Computed properties of Cs2RbRhF6 (R-3)

This crystal was built from Cs3RhF6 (R-3; itself a constructed crystal) by replacing 33.3% of the Cs by Rb in an ordered pattern.

Method
Quantum ESPRESSO relaxed the cell in PBEsol, with GBRV 1.5 ultrasoft PBEsol pseudopotentials, cutoffs of 45 Ry for the orbitals and 360 Ry for the density, and Gaussian smearing of 0.02 eV. That geometry also served for the hybrid HSE06 (our DFT code) and TASK (VASP).

Computing times, on virtual CPUs of a shared AMD EPYC server
Method | k-points | One run
PBEsol (Quantum ESPRESSO) | 5×5×5 | not given
r2SCAN (our DFT code) | 5×5×5 | 24 s on 1 CPU
TASK (VASP) | 5×5×5 | not given
HSE06 (our DFT code) | 3×3×3 | 41 s on 1 CPU
HSE12 (our DFT code) | 3×3×3 | 47 s on 1 CPU
One run is the wall time to compute the 10-atom cell from scratch, at fixed geometry with those k-points, plus any analysis of its bands, orbitals and charges, which differs between methods.

TASK is a meta-GGA for band gaps, whose exchange depends strongly on the kinetic energy density, with LDA correlation.

Structure
The crystal is trigonal (R-3). Its primitive cell in fractional coordinates:
a, b, c = 6.473, 6.473, 6.473 Å; α, β, γ = 60.55°, 60.55°, 60.55°
F 0.2869 0.6909 0.7394
F 0.7131 0.3091 0.2606
F 0.7394 0.2869 0.6909
F 0.2606 0.7131 0.3091
F 0.6909 0.7394 0.2869
F 0.3091 0.2606 0.7131
Rh 0.5 0.5 0.5
Rb 0 0 0
Cs 0.2511 0.2511 0.2511
Cs 0.7489 0.7489 0.7489

Properties
Property | Method and value
Band gap (eV) | PBEsol gives 2.11, HSE06 gives 4.71, TASK gives 2.92
Formation energy (eV/atom) | PBEsol gives −2.384
Volume per atom (Å³) | PBEsol gives 19.42
Mean static permittivity | PBEsol gives 8.5

In PBEsol the gap is direct; the valence edge is mainly Rh d and F p; the conduction edge is mainly Rh d and F p. Local-orbital LDA in the program SIESTA disagrees on the volume per atom, giving 18.04 Å³. TASK in the program GPAW has no result, as it didn't converge within the allowed steps. The Bethe-Salpeter method HSE06+BSE in the program VASP has no result, as its attraction between an electron and a hole came out nearly as large as the gap, or larger.

Stability
At 0 K, PBEsol finds no imaginary vibration at the zone centre. r2SCAN in our DFT code and the machine-learned potential PET-MAD-S 1.6 relax the crystal into a higher symmetry, or very nearly so. Its PBEsol energy of mixing from Cs3RhF6 and Rb3RhF6 in the R-3 structure is −19 meV/atom.